Relaxed structures: Mg3Ir on amorphous HfO2

The learned potential PET-MAD made the oxide and the electrode by melting and quenching. DFT then relaxed the atoms toward forces of 0.1 eV/Å.

A periodic stack of oxide and electrode (Hf42Ir15Mg43O84), relaxed in r2SCAN:
184
Lattice="10.5 0 0 0 10.5 0 0 0 25.1292" pbc="T T T"
Hf 2.95 2.308 0
Hf 2.878 7.881 0.03
O 3.55 4.271 0.291
Hf 5.511 0.234 0.632
O 8.483 3.839 0.581
O 1.649 6.37 0.61
Hf 6.508 3.239 0.705
O 1.44 8.978 0.905
Hf 6.027 7.29 0.999
O 4.347 9.025 0.98
O 4.17 6.572 1.127
O 7.009 9.228 1.055
O 4.797 2.097 1.379
O 9.543 8.626 1.418
O 2.062 1.174 1.454
O 9.892 5.796 1.451
Hf 10.402 3.825 1.556
Hf 0.137 10.462 1.621
O 7.539 6.501 1.978
Hf 0.519 7.336 2.141
O 10.214 1.965 2.214
O 5.671 4.462 2.268
Hf 3.674 4.833 2.298
O 1.794 3.828 2.452
O 5.685 0.134 2.753
O 7.275 2.598 2.811
O 8.827 0.07 2.916
Hf 7.985 8.757 2.89
O 2.416 8.038 3.055
O 5.773 8.05 3.15
Hf 4.097 9.259 3.073
Hf 2.088 1.893 3.358
Hf 7.286 4.799 3.471
O 0.945 10.493 3.611
O 9.247 4.054 3.675
Hf 5.507 1.901 3.797
O 3.763 3.17 3.849
O 1.022 6.06 3.766
O 9.666 7.901 3.823
Hf 8.956 1.81 3.937
O 3.549 0.536 3.981
O 3.994 5.893 3.966
O 0.667 2.509 4.628
O 7.322 6.385 4.624
Hf 2.513 7.004 4.83
O 6.153 3.883 4.916
O 7.581 8.982 4.888
Hf 0.44 4.469 4.976
O 7.251 1.352 5.095
O 3.981 8.668 5.074
Hf 5.882 7.744 5.409
Hf 0.619 10.023 5.517
Hf 8.861 7.376 5.673
O 9.562 0.829 5.764
O 4.896 1.694 5.789
Hf 4.293 4.437 5.766
O 2.225 5.13 5.84
O 1.411 8.195 6.045
O 9.803 5.705 6.054
Hf 4.057 0.02 6.237
O 4.811 6.328 6.349
O 2.033 0.503 6.453
Mg 6.531 2.652 6.63
Hf 7.842 10.31 6.613
O 9.605 8.99 6.72
O 5.79 9.523 6.671
O 7.266 7.376 6.962
Mg 9.656 2.118 7.451
Mg 9.482 4.915 7.821
Mg 2.068 4.996 7.859
Mg 2.353 2.082 7.997
Mg 6.107 6.031 8.041
Mg 0.615 8.088 7.954
Ir 4.535 3.788 8.229
Ir 7.764 0.899 8.944
Ir 7.432 3.458 8.906
Mg 5.938 9.224 8.895
Mg 5.105 1.573 9.395
Mg 2.802 10.002 9.447
Ir 0.643 6.174 9.717
Mg 0.082 3.513 9.995
Mg 8.641 8.742 10.036
Mg 8.311 5.737 10.127
Mg 3.275 7.163 10.128
Mg 10.216 0.56 10.263
Mg 2.791 4.252 10.402
Ir 2.085 1.723 10.605
Mg 5.711 4.588 10.566
Ir 0.867 8.545 10.551
Ir 5.891 7.232 10.824
Mg 7.308 0.33 11.616
Mg 8.067 3.203 11.567
Mg 4.729 9.351 12.024
Mg 10.21 6.176 12.159
Mg 4.118 2.036 12.272
Mg 1.693 10.397 12.425
Ir 7.366 5.574 12.568
Ir 9.85 9.13 12.597
Mg 1.414 3.075 12.769
Mg 4.67 5.955 12.929
Mg 7.288 8.242 12.867
Mg 9.511 1.154 13.504
Mg 6.088 3.548 13.904
Ir 6.112 0.09 14.044
Ir 9.484 7.264 14.35
Ir 3.374 3.665 14.464
Mg 9 4.26 14.498
Mg 1.664 5.732 14.632
Mg 3.817 1.058 14.891
Mg 7.063 6.431 15.135
Mg 4.586 8.476 15.107
Mg 1.172 8.74 15.139
Ir 7.606 1.829 15.245
Mg 8.421 9.559 15.203
Ir 4.511 5.706 15.529
Mg 1.222 2.485 15.687
Mg 6.372 3.831 16.741
Mg 10.419 6.717 16.704
Mg 6.145 0.365 16.799
Ir 2.761 7.092 16.91
Mg 2.89 4.386 17.173
Mg 9.035 2.098 17.364
Mg 5.356 6.634 17.815
Mg 2.967 9.452 17.905
O 6.646 4.933 18.374
O 6.94 7.733 18.357
O 2.819 0.778 18.624
O 10.104 6.279 18.59
O 5.448 10.232 18.556
Hf 1.458 2.216 18.992
Hf 8.143 6.206 19.129
O 10.018 1.983 19.173
O 2.03 4.23 19.168
Hf 1.609 6.478 19.187
O 4.661 2.978 19.647
Hf 6.916 9.286 19.686
Hf 4.473 0.964 19.948
O 8.818 10.184 19.938
O 8.705 4.477 20.207
Hf 6.351 4.019 20.291
O 0.911 7.933 20.413
O 8.427 7.724 20.526
Hf 8.516 1.671 20.556
O 3.205 6.325 20.621
O 6.525 0.589 20.744
O 6.704 5.968 20.683
O 2.327 2.107 20.856
O 3.514 9.696 20.897
Hf 3.001 4.04 21.108
O 5.836 8.398 21.108
Hf 9.976 8.988 21.122
O 7.2 2.844 21.723
O 4.886 4.474 21.736
Hf 3.945 7.791 21.782
O 1.143 4.889 21.853
O 4.501 1.361 21.983
Hf 9.627 4.644 21.955
O 9.836 2.71 22.062
O 0.695 10.35 22.054
Hf 7.202 7.192 22.259
Hf 2.902 0.273 22.58
O 8.363 0.632 22.769
O 8.947 8.499 22.833
Hf 6.316 1.392 22.895
O 7.98 5.438 22.925
O 5.35 6.883 23.062
Hf 10.317 1.187 23.227
O 2.98 3.703 23.181
O 3.067 8.905 23.353
O 3.048 6.417 23.54
Hf 4.763 4.949 23.693
O 1.716 1.39 23.783
O 6.244 9.924 23.756
O 10.176 5.586 23.851
O 5.674 3.108 23.971
Hf 1.606 5.078 23.999
O 4.071 0.787 24.374
Hf 8.116 9.579 24.381
O 7.479 7.518 24.516
O 9.757 0.3 24.954
Hf 8.478 5.779 25.001
O 7.065 1.357 25.116
O 0.938 3.426 25.05
O 6.328 5.307 25.086

A periodic stack of oxide and electrode (Hf42Ir15Mg43O84), relaxed in r2SCAN:
184
Lattice="10.5 0 0 0 10.5 0 0 0 25.7226" pbc="T T T"
O 5.315 3.185 0.032
Hf 0.916 0.01 0.224
O 0.435 8.543 0.223
O 9.219 10.483 0.522
Hf 4.569 5.393 0.611
O 2.934 6.994 0.589
Hf 7.414 3.322 0.654
O 9.038 6.903 0.651
O 7.167 8.801 0.746
O 6.699 5.181 0.917
Hf 3.611 2.407 1.105
Hf 0.848 6.842 1.154
O 4.777 0.476 1.254
O 7.077 1.285 1.461
O 2.379 9.62 1.571
O 1.549 3.01 1.662
Hf 4.183 8.812 1.739
O 5.243 7.016 1.811
Hf 7.297 7.039 1.763
O 4.161 4.2 2.13
O 0.497 0.48 2.186
Hf 9.042 1.036 2.326
O 8.615 3.098 2.281
O 0.025 5.411 2.49
O 0.551 7.795 2.967
Hf 5.801 0.956 3.13
O 3.971 1.907 3.065
O 8.231 7.98 3.279
O 5.248 9.495 3.337
Hf 0.783 3.705 3.408
Hf 1.367 9.606 3.428
O 7.858 0.272 3.69
O 2.351 5.019 3.821
O 7.659 5.564 3.837
O 3.108 8.187 3.759
O 6.209 2.883 3.873
O 9.955 2.088 4.019
Hf 9.722 6.612 4.119
Hf 4.003 3.713 4.154
Hf 8.116 3.559 4.333
O 10.201 9.784 4.553
O 2.102 2.804 4.7
O 2.606 0.048 4.758
O 9.905 4.577 4.862
Hf 7.584 9.112 4.929
O 4.633 5.571 5.003
Hf 2.759 6.648 4.963
O 5.878 0.341 5.306
Hf 4.268 9.392 5.38
O 0.79 6.699 5.483
O 5.943 8.097 5.503
Hf 6.533 6.129 5.607
Hf 9.663 0.809 5.697
O 8.503 7.303 5.741
O 8.169 2.139 5.821
O 4.352 2.727 5.963
O 6.99 4.217 6.097
Hf 2.644 1.572 6.206
Hf 6.243 2.1 6.522
O 3.336 7.873 6.451
Mg 0.374 4.967 6.599
O 8.358 9.975 6.572
O 0.742 1.127 6.814
O 3.814 0.087 6.97
Mg 9.654 7.531 7.543
Mg 7.872 4.365 7.962
Mg 2.585 7.456 8.295
Mg 0.856 0.257 8.596
Mg 7.669 10.016 8.569
Mg 4.27 0.463 8.8
Ir 6.461 1.876 9.045
Mg 2.071 4.184 8.974
Ir 10.085 5.218 9.013
Mg 6.209 6.896 9.072
Mg 5.34 4.165 9.185
Mg 8.988 2.383 9.709
Ir 0.352 8.59 9.758
Ir 3.85 5.849 10.322
Mg 8.911 6.953 10.62
Ir 7.906 4.512 10.719
Mg 1.388 6.463 10.664
Mg 4.18 8.391 10.809
Ir 5.642 0.122 10.934
Mg 3.666 2.442 10.946
Ir 6.902 8.516 11.149
Mg 9.062 10.094 11.199
Mg 10.485 4.085 11.448
Mg 1.765 10.201 11.415
Mg 6.561 2.474 11.842
Mg 6.045 5.99 11.882
Ir 2.5 4.554 12.063
Ir 9.122 2.094 12.463
Ir 4.126 0.735 12.846
Mg 0.387 8.065 12.753
Mg 1.551 2.071 13.048
Ir 10.296 0.008 13.44
Mg 8.195 4.44 13.407
Mg 3.392 6.556 13.523
Mg 5.381 8.919 13.503
Mg 8.118 8.091 13.587
Mg 7.563 0.481 13.986
Mg 3.92 3.204 14.037
Mg 0.928 4.95 14.159
Mg 2.275 9.758 14.292
Mg 10.026 2.118 15.09
Mg 4.802 0.383 15.524
Mg 6.198 6.563 15.455
Ir 2.361 1.662 15.691
Ir 3.881 8.035 15.666
Mg 9.778 9.469 15.729
Ir 6.912 9.103 15.852
Ir 1.353 3.858 16.517
Mg 3.594 5.504 16.525
Mg 1.267 7.02 16.675
Mg 9.368 4.726 16.78
Mg 2.545 9.866 17.196
Mg 7.56 0.488 17.493
Mg 8.366 7.597 17.46
Mg 3.779 2.656 17.631
Mg 0.602 1.666 17.886
Mg 5.215 8.382 17.861
O 3.72 4.623 18.62
O 1.384 6.674 18.828
O 1.251 10.328 18.787
Hf 1.694 4.676 18.906
O 9.053 8.003 19.344
O 3.968 1.851 19.428
O 7.541 0.596 19.492
Hf 0.664 8.42 19.521
O 4.962 7.259 19.649
O 1.202 2.48 19.657
Hf 5.246 5.177 19.843
O 6.23 3.29 19.982
Hf 2.481 0.735 20.183
Hf 5.695 1.141 20.315
O 9.51 4.162 20.375
Hf 8.109 9.353 20.582
Hf 9.052 6.246 20.742
O 7.05 5.509 20.815
Hf 4.339 8.733 20.85
O 2.208 8.982 20.935
O 6.123 9.663 20.973
O 1.897 4.575 21.115
O 0.252 7.158 21.194
O 9.997 9.62 21.249
Hf 7.712 3.568 21.436
Hf 0.503 3.098 21.511
O 4.01 0.365 21.607
O 4.501 5.34 21.641
O 7.768 7.664 21.683
O 1.587 1.35 21.996
O 6.564 1.875 22.05
O 9.233 2.294 22.338
O 8.977 5.216 22.53
Hf 6.326 6.427 22.732
O 4.883 7.944 22.704
Hf 0.738 8.565 22.665
Hf 2.877 4.895 22.876
O 3.775 2.929 23.08
O 6.652 4.319 23.099
O 2.177 6.816 23.203
Hf 3.071 0.916 23.374
O 1.164 3.743 23.39
Hf 5.648 2.671 23.698
O 9.915 7.533 23.766
O 2.421 9.461 23.789
Hf 9.053 1.124 23.973
O 10.376 10.057 23.969
O 7.724 9.984 24.075
O 4.966 0.769 24.157
O 4.599 5.919 24.285
O 7.406 6.852 24.335
Hf 3.602 7.787 24.302
Hf 9.115 5.742 24.437
O 7.329 1.908 24.787
O 10.467 1.827 25.216
Hf 8.914 8.694 25.18
O 8.968 3.933 25.314
O 2.471 1.377 25.355
Hf 0.983 3.59 25.422
O 0.52 5.534 25.373
O 2.937 4.151 25.497
O 4.777 8.923 25.497
Hf 6.262 10.47 25.533

A periodic stack of oxide and electrode (Hf42Ir15Mg43O84), relaxed in r2SCAN:
184
Lattice="10.5 0 0 0 10.5 0 0 0 26.2191" pbc="T T T"
Hf 5.35 1.805 0.026
Hf 8.142 9.435 0.216
Hf 5.212 6.807 0.3
O 1.639 0.393 0.54
O 9.502 7.987 0.564
O 4.175 0.355 0.933
O 1.129 5.369 1.077
O 6.557 8.565 1.091
O 6.844 0.79 1.187
O 1.439 8.299 1.173
O 6.799 5.654 1.383
O 4.964 3.069 1.472
O 4.097 8.333 1.499
O 9.251 4.751 1.591
O 3.818 5.705 1.578
O 10.218 2.209 1.694
O 2.374 3.118 1.736
O 9.177 10.114 1.89
Hf 5.532 9.876 2.288
Hf 2.377 1.005 2.383
Hf 0.501 3.993 2.494
Hf 10.362 8.556 2.51
Hf 8.299 1.433 2.615
Hf 3.984 4.043 2.855
O 7.422 3.189 2.963
Hf 7.903 5.136 3.109
Hf 3.573 7.231 3.086
O 1.144 10.123 3.17
O 9.085 6.996 3.266
O 3.898 0.231 3.509
O 7.013 0.133 3.645
O 1.65 7.334 3.664
O 4.726 5.726 3.838
O 5.057 8.518 3.823
O 2.082 4.657 3.866
O 1.629 2.021 4.017
O 9.656 4.185 4.113
O 9.28 1.383 4.457
O 9.568 9.239 4.503
O 4.44 3.036 4.584
O 7.229 5.956 4.937
Hf 0.497 0.271 5.04
Hf 8.74 7.465 5.22
Hf 4.072 9.65 5.257
Hf 1.755 6.242 5.407
Hf 7.753 0.096 5.554
Hf 2.305 3.212 5.632
O 3.479 7.585 5.595
Hf 5.216 5.789 5.847
Hf 9.535 3.083 5.873
O 2.269 10.241 5.9
O 5.548 0.271 6.027
O 10.465 6.931 5.968
O 7.498 2.096 6.13
Hf 5.408 2.378 6.199
O 0.763 4.467 6.212
O 3.301 5.026 6.16
O 7.415 8.684 6.168
O 0.664 1.981 6.354
O 3.505 2.154 6.906
O 5.743 4.206 6.965
O 5.307 6.845 7.53
Mg 10.432 5.82 7.68
Mg 2.361 0.72 7.793
Mg 3.486 7.669 7.922
Mg 7.011 7.827 7.992
Mg 10.336 9.223 8.258
Mg 5.253 5.12 8.771
Mg 8.342 4.438 8.923
Mg 0.215 2.911 9.092
Ir 1.344 7.193 9.372
Ir 8.953 7.104 9.5
Ir 2.534 9.424 9.678
Mg 8.734 0.916 9.825
Mg 2.383 4.828 9.842
Mg 5.02 10.142 10.226
Ir 0.955 0.747 10.278
Mg 3.492 2.197 10.842
Mg 7.581 8.855 10.807
Mg 6.396 2.94 10.932
Mg 6.95 5.999 11.021
Mg 10.411 5.499 11.061
Mg 3.435 7.224 11.142
Mg 10.451 8.807 11.083
Ir 9.033 3.164 11.247
Ir 4.552 4.742 11.24
Ir 1.229 3.046 11.63
Ir 7.039 0.615 11.822
Mg 2.333 9.8 12.409
Mg 9.914 1.043 12.551
Ir 1.196 7.319 12.821
Ir 7.775 4.519 12.96
Mg 2.454 4.982 12.981
Mg 5.017 0.36 13.348
Mg 9.133 6.873 13.336
Mg 5.211 3.732 13.573
Mg 10.299 3.887 13.655
Mg 7.954 9.694 13.796
Mg 1.946 1.834 14.007
Mg 7.638 2.167 14.043
Mg 6.257 6.384 14.202
Mg 3.091 7.734 14.516
Mg 0.436 9.085 14.782
Ir 0.893 6.072 15.099
Ir 3.286 10.257 15.189
Ir 9.94 1.526 15.323
Mg 8.529 5.151 15.524
Ir 8.139 7.862 15.621
Mg 5.739 9.166 15.858
Mg 4.631 1.863 16.114
Ir 5.988 4.143 16.08
Mg 3.401 5.068 16.099
Mg 0.582 3.781 16.444
Mg 8.87 10.064 16.773
Mg 1.395 0.826 16.916
Mg 7.998 2.52 16.941
Mg 6.511 6.496 17.252
Mg 10.235 7.214 17.273
Mg 3.098 8.857 17.405
Mg 5.513 3.935 18.592
O 1.642 0.88 18.907
O 0.045 7.827 19.191
O 2.924 8.905 19.454
O 3.662 3.647 19.774
Hf 0.964 9.586 19.756
O 4.437 0.67 19.947
O 6.561 8.697 20.074
O 7.269 1.03 20.153
Hf 2.854 1.789 20.188
O 8.553 5.781 20.169
O 6.516 3.579 20.335
O 9.749 2.866 20.482
O 9.796 10.476 20.517
O 4.692 6.892 20.55
Hf 4.556 9.085 20.588
Hf 6.788 6.836 20.789
Hf 3.444 5.344 20.869
O 1.577 5.798 20.884
Hf 10.361 6.819 20.939
Hf 7.921 9.972 21.089
Hf 5.787 1.822 21.213
Hf 8.312 4.048 21.16
O 1.678 0.54 21.464
O 8.57 7.874 21.732
O 0.867 8.476 21.668
Hf 10.27 1.567 21.866
O 5.966 10.367 22.032
O 3.816 2.032 22.051
O 7.064 5.361 22.433
O 3.731 8.997 22.388
O 1.218 3.067 22.604
O 4.144 4.818 22.588
O 9.744 5.604 22.556
O 8.586 0.581 22.711
O 6.221 7.711 22.677
O 6.442 2.704 22.937
O 9.063 3.059 22.908
Hf 1.882 9.542 23.083
Hf 8.046 6.886 23.571
Hf 2.69 1.991 23.72
Hf 5.627 9.309 23.779
O 0.818 0.786 23.901
Hf 0.107 4.279 23.879
Hf 5.567 4.431 23.874
Hf 7.926 1.853 24.211
O 3.287 0.1 24.372
O 7.61 8.623 24.584
O 1.506 5.511 24.66
O 1.503 8.437 24.718
O 6.317 0.552 24.77
O 4.189 2.849 24.831
O 6.775 5.931 24.953
O 9.376 5.932 25.048
O 1.537 3.01 25.243
O 4.623 8.328 25.216
O 9.415 3.232 25.324
O 4.436 5.354 25.334
O 9.002 0.621 25.518
O 6.821 3.249 25.481
Hf 0.225 1.564 25.972
Hf 0.686 6.965 25.988
Hf 2.699 4.663 26.136
Hf 2.904 9.187 26.143
Hf 8.081 4.787 26.19
